Relaxed crystal structures

Ti2Co3CuIn2 (Pn-3m), relaxed in r2SCAN:
{"group": "Pn-3m", "origin": 2, "cell": {"a": 6.122}, "sites": [["Ti", "4b", 0, 0, 0], ["In", "4c", 0.5, 0.5, 0.5], ["Cu", "2a", 0.25, 0.25, 0.25], ["Co", "6d", 0.25, 0.75, 0.75]]}

Ti2Co3RuIn2 (Pn-3m), relaxed in r2SCAN:
{"group": "Pn-3m", "origin": 2, "cell": {"a": 6.137}, "sites": [["Ti", "4b", 0, 0, 0], ["In", "4c", 0.5, 0.5, 0.5], ["Ru", "2a", 0.25, 0.25, 0.25], ["Co", "6d", 0.25, 0.75, 0.75]]}

Ti2Co3RhIn2 (Pn-3m), relaxed in PBEsol:
{"group": "Pn-3m", "origin": 2, "cell": {"a": 6.072}, "sites": [["Ti", "4b", 0, 0, 0], ["In", "4c", 0.5, 0.5, 0.5], ["Rh", "2a", 0.25, 0.25, 0.25], ["Co", "6d", 0.25, 0.75, 0.75]]}

Ti4Co6Rh2In3Ge (R-3m), relaxed in r2SCAN:
{"group": "R-3m", "cell": {"a": 8.661, "c": 10.605}, "sites": [["Ge", "3a", 0, 0, 0], ["In", "9d", 0.5, 0, 0.5], ["Ti", "3b", 0, 0, 0.5], ["Ti", "9e", 0.5, 0, 0], ["Rh", "6c", 0, 0, 0.2605], ["Co", "18h", 0.1717, 0.8283, 0.0868]]}

Ti4Co6Rh2In3Ga (R-3m), relaxed in r2SCAN:
{"group": "R-3m", "cell": {"a": 8.623, "c": 10.531}, "sites": [["Ga", "3a", 0, 0, 0], ["In", "9e", 0.5, 0, 0], ["Ti", "3b", 0, 0, 0.5], ["Ti", "9d", 0.5, 0, 0.5], ["Rh", "6c", 0, 0, 0.2433], ["Co", "18h", 0.1625, 0.8375, 0.0808]]}

Ti2Co3IrIn2 (Pn-3m), relaxed in PBEsol:
{"group": "Pn-3m", "origin": 2, "cell": {"a": 6.091}, "sites": [["Ti", "4b", 0, 0, 0], ["In", "4c", 0.5, 0.5, 0.5], ["Ir", "2a", 0.25, 0.25, 0.25], ["Co", "6d", 0.25, 0.75, 0.75]]}

Ti2Co3RhIn2 (P4/nmm), relaxed in PBEsol:
{"group": "P4/nmm", "origin": 2, "cell": {"a": 4.263, "c": 12.25}, "sites": [["Rh", "2a", 0.75, 0.25, 0], ["Co", "2b", 0.75, 0.25, 0.5], ["Co", "4f", 0.75, 0.25, 0.2553], ["Ti", "2c", 0.25, 0.25, 0.1348], ["Ti", "2c", 0.25, 0.25, 0.6206], ["In", "2c", 0.25, 0.25, 0.3779], ["In", "2c", 0.25, 0.25, 0.8641]]}

Ti2Co3RhIn2 (P4/nmm), relaxed in r2SCAN:
{"group": "P4/nmm", "origin": 2, "cell": {"a": 4.328, "c": 12.303}, "sites": [["Rh", "2a", 0.75, 0.25, 0], ["Co", "2b", 0.75, 0.25, 0.5], ["Co", "4f", 0.75, 0.25, 0.2563], ["Ti", "2c", 0.25, 0.25, 0.1333], ["Ti", "2c", 0.25, 0.25, 0.6204], ["In", "2c", 0.25, 0.25, 0.3776], ["In", "2c", 0.25, 0.25, 0.8644]]}

Ti2Co3IrIn2 (P4/nmm), relaxed in r2SCAN:
{"group": "P4/nmm", "origin": 2, "cell": {"a": 4.326, "c": 12.36}, "sites": [["Ir", "2a", 0.75, 0.25, 0], ["Co", "2b", 0.75, 0.25, 0.5], ["Co", "4f", 0.75, 0.25, 0.2577], ["Ti", "2c", 0.25, 0.25, 0.1326], ["Ti", "2c", 0.25, 0.25, 0.6194], ["In", "2c", 0.25, 0.25, 0.3777], ["In", "2c", 0.25, 0.25, 0.8607]]}

Ti2Co3RhIn2 (P42/mcm), relaxed in r2SCAN:
{"group": "P4_2/mcm", "cell": {"a": 6.154, "c": 6.117}, "sites": [["Rh", "2b", 0, 0, 0.25], ["Co", "2d", 0.5, 0.5, 0.25], ["Co", "4e", 0, 0.5, 0.25], ["Ti", "4i", 0.2526, 0.2526, 0], ["In", "4j", 0.2575, 0.2575, 0.5]]}

Ti2Co3RhIn2 (P-4m2), relaxed in r2SCAN:
{"group": "P-4m2", "cell": {"a": 4.329, "c": 6.194}, "sites": [["Rh", "1a", 0, 0, 0], ["Co", "1b", 0.5, 0.5, 0], ["Co", "1c", 0.5, 0.5, 0.5], ["Co", "1d", 0, 0, 0.5], ["Ti", "2g", 0, 0.5, 0.2512], ["In", "2g", 0, 0.5, 0.7416]]}
